Relaxed crystal structures

Li2SrAg2Sb2 (R-3m), relaxed in r2SCAN:
{"group": "R-3m", "cell": {"a": 4.721, "c": 25.264}, "sites": [["Li", "6c", 0, 0, 0.1381], ["Sr", "3a", 0, 0, 0], ["Ag", "6c", 0, 0, 0.4358], ["Sb", "6c", 0, 0, 0.2498]]}

Li2SrZn2Ge2 (R-3m), relaxed in r2SCAN:
{"group": "R-3m", "cell": {"a": 4.286, "c": 25.588}, "sites": [["Li", "6c", 0, 0, 0.1401], ["Sr", "3a", 0, 0, 0], ["Zn", "6c", 0, 0, 0.4293], ["Ge", "6c", 0, 0, 0.2473]]}

Li2SrAl2Ge2 (R-3m), relaxed in r2SCAN:
{"group": "R-3m", "cell": {"a": 4.305, "c": 25.617}, "sites": [["Li", "6c", 0, 0, 0.1486], ["Sr", "3a", 0, 0, 0], ["Al", "6c", 0, 0, 0.4454], ["Ge", "6c", 0, 0, 0.2527]]}

Li2SrCu2P2 (R-3m), relaxed in r2SCAN:
{"group": "R-3m", "cell": {"a": 4.05, "c": 24.154}, "sites": [["Li", "6c", 0, 0, 0.1386], ["Sr", "3a", 0, 0, 0], ["Cu", "6c", 0, 0, 0.4275], ["P", "6c", 0, 0, 0.2451]]}

Li2SrAl2Sn2 (R-3m), relaxed in r2SCAN:
{"group": "R-3m", "cell": {"a": 4.563, "c": 26.854}, "sites": [["Li", "6c", 0, 0, 0.1462], ["Sr", "3a", 0, 0, 0], ["Al", "6c", 0, 0, 0.4497], ["Sn", "6c", 0, 0, 0.2531]]}

Li2SrZn2Si2 (R-3m), relaxed in PBEsol:
{"group": "R-3m", "cell": {"a": 4.192, "c": 25.182}, "sites": [["Li", "6c", 0, 0, 0.1406], ["Sr", "3a", 0, 0, 0], ["Zn", "6c", 0, 0, 0.4296], ["Si", "6c", 0, 0, 0.2471]]}
